Relaxed structures from a DFT study of these cases:
- bis(cyclopentadienyl)cobalt adsorbed on a full inhibitor layer of acetylacetone (enol) (bound by Hacac → C5H7O2* + ½ H2; 2.7 per nm²) on bare Cu(111)
- the reaction CoCp2 → Co(C5H5)* + C5H5* (CoCp2 = bis(cyclopentadienyl)cobalt) at a full inhibitor layer of acetylacetone (enol) (bound by Hacac → C5H7O2* + ½ H2; 2.7 per nm²) on bare Cu(111)
- the reaction CoCp2 → C10H9Co* + H* (by C-H scission; CoCp2 = bis(cyclopentadienyl)cobalt) at a full inhibitor layer of acetylacetone (enol) (bound by Hacac → C5H7O2* + ½ H2; 2.7 per nm²) on bare Cu(111)
- bis(cyclopentadienyl)cobalt adsorbed on a full inhibitor layer of acetylacetone (enol) (bound by Hacac → C5H7O2* + ½ H2; 2.7 per nm²), less one molecule per cell, on bare Cu(111)
- the reaction CoCp2 → C10H9Co* + H* (by C-H scission; CoCp2 = bis(cyclopentadienyl)cobalt) at a full inhibitor layer of acetylacetone (enol) (bound by Hacac → C5H7O2* + ½ H2; 2.7 per nm²), less one molecule per cell, on bare Cu(111)
- the reaction CoCp2 → Co(C5H5)* + C5H5* (CoCp2 = bis(cyclopentadienyl)cobalt) at a full inhibitor layer of acetylacetone (enol) (bound by Hacac → C5H7O2* + ½ H2; 2.7 per nm²), less one molecule per cell, on bare Cu(111)

They can include metastable forms and reference structures, such as a clean host or a free molecule. Learned potentials proposed many of the starting structures, and made any amorphous part.

A slab (C25CoCu108H31O6, net moment 1.7 μB), relaxed in r2SCAN+rVV10 with the first 54 atoms held:
171
Lattice="13.0813 0 0 -6.5407 11.3288 0 0 0 25" pbc="T T F"
Cu 2.907 0 6
Cu 7.267 0 6
Cu 11.628 0 6
Cu 0.727 1.259 6
Cu 5.087 1.259 6
Cu 9.448 1.259 6
Cu -1.454 2.518 6
Cu 2.907 2.518 6
Cu 7.267 2.518 6
Cu 0.727 3.776 6
Cu 5.087 3.776 6
Cu 9.448 3.776 6
Cu -1.454 5.035 6
Cu 2.907 5.035 6
Cu 7.267 5.035 6
Cu -3.634 6.294 6
Cu 0.727 6.294 6
Cu 5.087 6.294 6
Cu -1.454 7.553 6
Cu 2.907 7.553 6
Cu 7.267 7.553 6
Cu -3.634 8.811 6
Cu 0.727 8.811 6
Cu 5.087 8.811 6
Cu -5.814 10.07 6
Cu -1.453 10.07 6
Cu 2.907 10.07 6
Cu 1.454 0 8.056
Cu 5.814 0 8.056
Cu 10.174 0 8.056
Cu -0.727 1.259 8.056
Cu 3.634 1.259 8.056
Cu 7.994 1.259 8.056
Cu 1.454 2.518 8.056
Cu 5.814 2.518 8.056
Cu 10.174 2.518 8.056
Cu -0.727 3.776 8.056
Cu 3.634 3.776 8.056
Cu 7.994 3.776 8.056
Cu -2.907 5.035 8.056
Cu 1.454 5.035 8.056
Cu 5.814 5.035 8.056
Cu -0.727 6.294 8.056
Cu 3.634 6.294 8.056
Cu 7.994 6.294 8.056
Cu -2.907 7.553 8.056
Cu 1.454 7.553 8.056
Cu 5.814 7.553 8.056
Cu -5.087 8.811 8.056
Cu -0.727 8.811 8.056
Cu 3.634 8.811 8.056
Cu -2.907 10.07 8.056
Cu 1.454 10.07 8.056
Cu 5.814 10.07 8.056
Cu 8.707 0.008 10.149
Cu 13.073 0.004 10.109
Cu 6.541 1.227 10.089
Cu 2.159 1.256 10.116
Cu -0.011 2.492 10.11
Cu 4.336 2.5 10.119
Cu 8.724 2.491 10.113
Cu 2.192 3.75 10.09
Cu 6.53 3.774 10.099
Cu 10.895 3.768 10.086
Cu -0.012 5.028 10.085
Cu 4.361 5.022 10.081
Cu 8.711 5.023 10.096
Cu -2.184 6.281 10.11
Cu 2.177 6.276 10.065
Cu 6.541 6.28 10.103
Cu 0.009 7.549 10.089
Cu 4.354 7.539 10.062
Cu 8.714 7.551 10.116
Cu -2.205 8.812 10.139
Cu 2.166 8.801 10.083
Cu 6.522 8.782 10.099
Cu -4.366 10.04 10.095
Cu -0.007 10.051 10.149
Cu 4.356 10.07 10.119
Cu -2.174 11.304 10.089
Cu 10.884 1.24 10.151
Cu 5.074 1.257 12.096
Cu -1.444 2.523 12.1
Cu 7.225 2.511 12.091
Cu 9.408 3.745 12.085
Cu 0.744 3.786 12.052
Cu 2.895 4.998 12.118
Cu 7.224 4.965 12.149
Cu -3.582 6.29 12.092
Cu 0.775 6.253 12.117
Cu 5.077 6.273 12.121
Cu -1.429 7.541 12.103
Cu 2.915 7.528 12.088
Cu 7.198 7.57 12.147
Cu 5.048 8.756 12.147
Cu 2.898 10.033 12.11
Cu 7.252 10.024 12.061
Cu -3.644 11.294 12.052
Cu 7.252 0.017 12.207
Cu 0.74 1.239 12.193
Cu 2.935 2.496 12.232
Cu 5.059 3.774 12.153
Cu -1.408 5.067 12.158
Cu 0.756 8.739 12.153
Cu -1.498 10.068 12.196
Cu 5.056 11.248 12.193
Cu 9.449 1.26 12.27
Cu -3.675 8.785 12.26
O 8.075 6.153 13.62
O -2.04 3.816 13.696
O 12.605 0.61 13.849
O 1.87 2.083 14.001
Co 3.605 6.269 14
O 9.491 1.472 14.341
O -3.904 8.754 14.316
C 0.669 8.928 14.293
C -0.751 9.026 14.32
C 1.195 10.251 14.304
C -1.107 10.401 14.341
C 0.11 11.168 14.342
H 2.237 10.514 14.43
H 1.25 8.033 14.457
H -1.433 8.195 14.454
H 6.734 0.891 14.579
H -2.094 10.78 14.562
H 8.555 3.801 14.707
H 0.174 4.734 14.704
C -0.054 0.092 14.944
C -1.658 3.692 14.93
C 8.355 5.902 14.865
H 5.905 9.393 14.854
C 2.051 1.412 15.072
H 4.148 1.767 15.07
H 6.96 4.342 15.158
H 4.941 4.117 15.301
C 8.022 4.526 15.332
C -0.671 4.707 15.405
H -1.133 5.7 15.367
C -3.841 8.184 15.433
H 4.63 10.475 15.382
C 9.958 1.737 15.478
H 2.274 4.208 15.499
C 4.364 4.999 15.528
C 5.697 10.271 15.484
C 1.118 0.5 15.586
C 2.946 5.039 15.633
C 4.87 6.316 15.722
H 5.907 6.615 15.708
C 8.906 6.834 15.72
C 3.348 1.624 15.802
C 10.933 2.72 15.782
C 2.573 6.386 15.892
C 3.751 7.174 15.943
H 1.566 6.743 16.043
H 3.789 8.238 16.122
H -3.268 10.035 16.344
H 3.292 2.538 16.398
H 8.269 4.366 16.38
H -0.31 4.507 16.413
H 2.564 11.302 16.391
H 1.369 0 16.511
H 3.595 0.802 16.473
H 5.947 10.031 16.517
C -3.348 8.988 16.614
C 9.374 0.993 16.659
H 9.067 6.512 16.742
H 11.281 2.758 16.806
H -2.361 8.629 16.918
H 8.448 1.499 16.953
H 10.043 0.993 17.518
H -4.014 8.871 17.471

A slab (C25CoCu108H31O6, net moment 1 μB), relaxed in r2SCAN+rVV10 with the first 54 atoms held:
171
Lattice="13.0813 0 0 -6.5407 11.3288 0 0 0 25" pbc="T T F"
Cu 2.907 0 6
Cu 7.267 0 6
Cu 11.628 0 6
Cu 0.727 1.259 6
Cu 5.087 1.259 6
Cu 9.448 1.259 6
Cu -1.454 2.518 6
Cu 2.907 2.518 6
Cu 7.267 2.518 6
Cu 0.727 3.776 6
Cu 5.087 3.776 6
Cu 9.448 3.776 6
Cu -1.454 5.035 6
Cu 2.907 5.035 6
Cu 7.267 5.035 6
Cu -3.634 6.294 6
Cu 0.727 6.294 6
Cu 5.087 6.294 6
Cu -1.454 7.553 6
Cu 2.907 7.553 6
Cu 7.267 7.553 6
Cu -3.634 8.811 6
Cu 0.727 8.811 6
Cu 5.087 8.811 6
Cu -5.814 10.07 6
Cu -1.453 10.07 6
Cu 2.907 10.07 6
Cu 1.454 0 8.056
Cu 5.814 0 8.056
Cu 10.174 0 8.056
Cu -0.727 1.259 8.056
Cu 3.634 1.259 8.056
Cu 7.994 1.259 8.056
Cu 1.454 2.518 8.056
Cu 5.814 2.518 8.056
Cu 10.174 2.518 8.056
Cu -0.727 3.776 8.056
Cu 3.634 3.776 8.056
Cu 7.994 3.776 8.056
Cu -2.907 5.035 8.056
Cu 1.454 5.035 8.056
Cu 5.814 5.035 8.056
Cu -0.727 6.294 8.056
Cu 3.634 6.294 8.056
Cu 7.994 6.294 8.056
Cu -2.907 7.553 8.056
Cu 1.454 7.553 8.056
Cu 5.814 7.553 8.056
Cu -5.087 8.811 8.056
Cu -0.727 8.811 8.056
Cu 3.634 8.811 8.056
Cu -2.907 10.07 8.056
Cu 1.454 10.07 8.056
Cu 5.814 10.07 8.056
Cu 2.169 1.234 10.08
Cu 6.538 1.244 10.076
Cu 10.897 1.257 10.089
Cu -0.007 2.52 10.112
Cu 4.355 2.516 10.089
Cu 8.717 2.525 10.102
Cu 2.163 3.773 10.118
Cu 6.513 3.763 10.116
Cu 10.888 3.765 10.101
Cu -0.007 5.011 10.111
Cu 4.373 5.016 10.126
Cu -2.206 6.271 10.124
Cu 2.195 6.273 10.085
Cu 6.522 6.287 10.13
Cu -0.002 7.546 10.063
Cu 4.359 7.53 10.091
Cu -2.202 8.807 10.114
Cu 2.177 8.807 10.072
Cu 6.537 8.798 10.101
Cu -4.376 10.042 10.113
Cu -0.021 10.058 10.108
Cu 4.345 10.065 10.076
Cu -2.194 11.307 10.091
Cu 2.17 11.315 10.072
Cu 6.532 11.301 10.102
Cu 8.729 5.035 10.158
Cu 8.722 7.528 10.16
Cu 2.881 0.029 12.113
Cu 0.711 1.227 12.114
Cu 5.108 1.235 12.084
Cu 9.42 1.208 12.095
Cu 2.89 2.463 12.079
Cu 7.259 2.479 12.116
Cu 11.624 2.457 12.115
Cu -1.426 5.029 12.111
Cu 2.917 5.029 12.129
Cu 7.24 5.004 12.117
Cu 0.746 6.307 12.072
Cu -1.409 7.527 12.065
Cu 7.208 7.522 12.142
Cu 2.872 7.58 12.091
Cu 0.747 8.807 12.123
Cu 5.03 8.838 12.087
Cu 2.889 10.066 12.135
Cu 0.742 11.321 12.132
Cu 5.054 11.314 12.129
Cu 0.736 3.744 12.218
Cu 5.058 3.696 12.23
Cu 9.4 3.729 12.184
Cu 5.041 6.336 12.209
Cu -3.638 8.772 12.157
Cu -1.371 10.069 12.168
Cu 7.211 10.095 12.163
Cu 9.452 6.282 12.313
O 10.848 3.667 13.74
O -2.775 9.982 13.686
O 7.771 8.91 13.839
O 0.586 3.876 14.231
C 3.709 4.981 14.234
H 2.619 4.93 14.283
H -1.479 7.754 14.282
C 4.561 3.857 14.442
C 4.488 6.172 14.364
O 9.416 6.334 14.355
H -0.834 6.112 14.481
H 4.062 7.159 14.502
H 4.206 2.847 14.601
H 9.174 1.81 14.75
H 6.69 6.412 14.74
H 6.756 3.757 14.847
C 5.853 4.352 14.811
C 5.812 5.782 14.757
C 10.885 3.05 14.878
C -2.926 10.191 14.949
C -1.42 6.901 14.972
H 5.002 0.45 15.142
C -5.231 9.262 15.065
H 1.879 1.673 15.158
C 0.291 3.063 15.156
C -2.798 6.382 15.269
H 5.749 9.088 15.338
C 9.564 2.6 15.407
H 8.862 3.435 15.355
H -0.877 10.203 15.504
C -1.021 2.732 15.551
C -4.097 9.871 15.63
C -1.765 10.828 15.64
C 1.439 2.393 15.862
H -0.882 7.208 15.87
C 6.66 8.99 15.933
H 2.212 3.125 16.099
H 6.709 7.96 16.305
H -1.128 2.126 16.441
H 9.627 2.221 16.427
O 7.814 5.384 16.485
H 3.223 5.238 16.639
C -3.002 5.922 16.595
H -4.136 10.106 16.686
H -1.944 10.995 16.701
H 1.137 1.859 16.762
Co 5.99 5.179 16.847
H 6.623 9.661 16.792
C 8.912 5.406 17.141
H -2.131 5.929 17.236
C 4.017 5.216 17.368
H 4.347 3.022 17.681
H 4.425 7.391 17.697
C 4.613 4.04 17.92
C 4.653 6.361 17.927
H 8.545 3.806 18.488
C 8.961 4.815 18.522
C 5.657 4.456 18.772
C 5.69 5.894 18.767
H 9.978 4.773 18.905
H 8.345 5.393 19.212
H 6.326 3.81 19.319
H 6.393 6.514 19.302
